Relaxed structures: Fm-3m Th(110) on P63/mmc Na3As(10-10)

5 cells of Th(110) on 2 of Na3As(10-10), with [001] along [1-210]; the film is strained by +0.6% and −0.2% in the plane and +0.6% along its normal. The learned potential PET-MAD placed the film on the substrate, for up to three pairs of terminations. DFT then relaxed up to 6 Å on each side of the interface, with the rest of the substrate held and the rest of the film rigid, and the same atoms of each slab alone.

The interface (As24Na72Th35), relaxed in r2SCAN+rVV10:
131
Lattice="5.0107 0 0 0 17.8572 0 0 0 51.2" pbc="T T F"
Na 5.006 6.698 6.665
Na 5.006 15.626 6.665
Na 2.504 0.658 8.065
Na 2.503 3.798 8.066
As 2.502 6.692 8.144
Na 2.504 9.586 8.065
Na 2.503 12.727 8.066
As 2.502 15.62 8.144
As 0 2.228 9.349
As 0 11.156 9.349
Na 5.003 5.186 9.533
Na 5.01 8.2 9.537
Na 5.003 14.114 9.533
Na 5.01 17.128 9.537
Na 2.506 2.224 10.896
Na 2.506 11.152 10.896
Na 2.503 6.686 10.996
Na 2.503 15.615 10.996
Na 0 0.722 12.389
Na 0 3.742 12.389
As 0 6.697 12.389
Na 0 9.651 12.389
Na 0 12.671 12.389
As 0 15.625 12.389
As 2.505 2.232 13.836
Na 2.505 5.186 13.836
Na 2.505 8.206 13.836
As 2.505 11.161 13.836
Na 2.505 14.115 13.836
Na 2.505 17.135 13.836
Na 0 2.232 15.283
Na 0 6.697 15.283
Na 0 11.161 15.283
Na 0 15.625 15.283
Na 2.505 0.722 16.729
Na 2.505 3.742 16.729
As 2.505 6.697 16.729
Na 2.505 9.651 16.729
Na 2.505 12.671 16.729
As 2.505 15.625 16.729
As 0 2.232 18.175
Na 0 5.186 18.175
Na 0 8.206 18.175
As 0 11.161 18.175
Na 0 14.115 18.175
Na 0 17.135 18.175
Na 2.505 2.232 19.622
Na 2.505 6.697 19.622
Na 2.505 11.161 19.622
Na 2.505 15.625 19.622
Na 0 0.722 21.068
Na 0 3.742 21.068
As 0 6.697 21.068
Na 0 9.651 21.068
Na 0 12.671 21.068
As 0 15.625 21.068
As 2.505 2.232 22.515
Na 2.505 5.186 22.515
Na 2.505 8.206 22.515
As 2.505 11.161 22.515
Na 2.505 14.115 22.515
Na 2.505 17.135 22.515
Na 0 2.232 23.961
Na 0 6.697 23.961
Na 0 11.161 23.961
Na 0 15.625 23.961
Na 2.505 0.722 25.408
Na 2.505 3.742 25.408
As 2.505 6.697 25.408
Na 2.505 9.651 25.408
Na 2.505 12.671 25.408
As 2.505 15.625 25.408
As 0 2.232 26.854
Na 0 5.186 26.854
Na 0 8.206 26.854
As 0 11.161 26.854
Na 0 14.115 26.854
Na 0 17.135 26.854
Na 2.506 6.683 28.217
Na 2.506 15.618 28.317
Na 2.505 1.977 28.369
Na 2.506 11.401 28.357
Na 0.001 3.707 29.515
Na 0.004 9.676 29.504
As 0.001 6.693 29.695
As 0 15.614 29.805
Na 0 0.682 30.348
Na 5.008 12.682 30.318
Na 2.503 5.246 31.009
Na 2.508 8.146 30.975
Na 2.503 14.137 31.202
Na 2.507 17.062 31.217
As 2.5 11.089 31.348
As 2.501 2.28 31.378
Na 5.003 3.268 32.587
Na 5.003 10.061 32.568
Th 2.497 1.307 34.326
Th 2.497 11.958 34.32
Th 2.496 4.887 34.616
Th 2.495 8.337 34.605
Th 2.493 15.55 34.575
Th 5.001 13.751 36.137
Th 5.001 17.355 36.129
Th 5.001 3.044 36.174
Th 5.001 6.62 36.21
Th 5.001 10.195 36.166
Th 2.495 1.256 37.968
Th 2.496 4.845 38.035
Th 2.496 8.409 38.032
Th 2.495 11.987 37.961
Th 2.496 15.557 37.988
Th 5.001 3.045 39.753
Th 5.001 6.616 39.753
Th 5.001 10.188 39.753
Th 5.001 13.759 39.753
Th 5.001 17.331 39.753
Th 2.494 1.273 41.449
Th 2.494 4.844 41.449
Th 2.494 8.415 41.449
Th 2.494 11.987 41.449
Th 2.494 15.558 41.449
Th 5.003 3.067 43.173
Th 5.003 6.639 43.173
Th 5.003 10.21 43.173
Th 5.003 13.781 43.173
Th 5.003 17.353 43.173
Th 2.497 1.288 44.773
Th 2.497 4.86 44.773
Th 2.497 8.431 44.773
Th 2.497 12.003 44.773
Th 2.497 15.574 44.773

The strained slab of Fm-3m Th(110) alone (Th35), relaxed in r2SCAN+rVV10:
35
Lattice="5.0107 0 0 0 17.8572 0 0 0 24" pbc="T T F"
Th 2.486 0.718 6.779
Th 2.486 4.289 6.779
Th 2.486 7.861 6.779
Th 2.486 11.432 6.779
Th 2.486 15.002 6.779
Th 4.992 2.501 8.395
Th 4.992 6.073 8.395
Th 4.992 9.644 8.396
Th 4.992 13.215 8.396
Th 4.992 16.786 8.396
Th 2.486 0.684 10.253
Th 2.486 4.256 10.252
Th 2.486 7.828 10.252
Th 2.486 11.399 10.252
Th 2.486 14.969 10.252
Th 4.992 2.496 12.006
Th 4.992 6.068 12.006
Th 4.992 9.639 12.006
Th 4.992 13.211 12.006
Th 4.992 16.782 12.006
Th 2.485 0.724 13.702
Th 2.485 4.296 13.702
Th 2.485 7.867 13.702
Th 2.485 11.439 13.702
Th 2.485 15.01 13.702
Th 4.994 2.519 15.426
Th 4.994 6.09 15.426
Th 4.994 9.662 15.426
Th 4.994 13.233 15.426
Th 4.994 16.805 15.426
Th 2.489 0.74 17.026
Th 2.489 4.311 17.026
Th 2.489 7.883 17.026
Th 2.489 11.454 17.026
Th 2.489 15.026 17.026
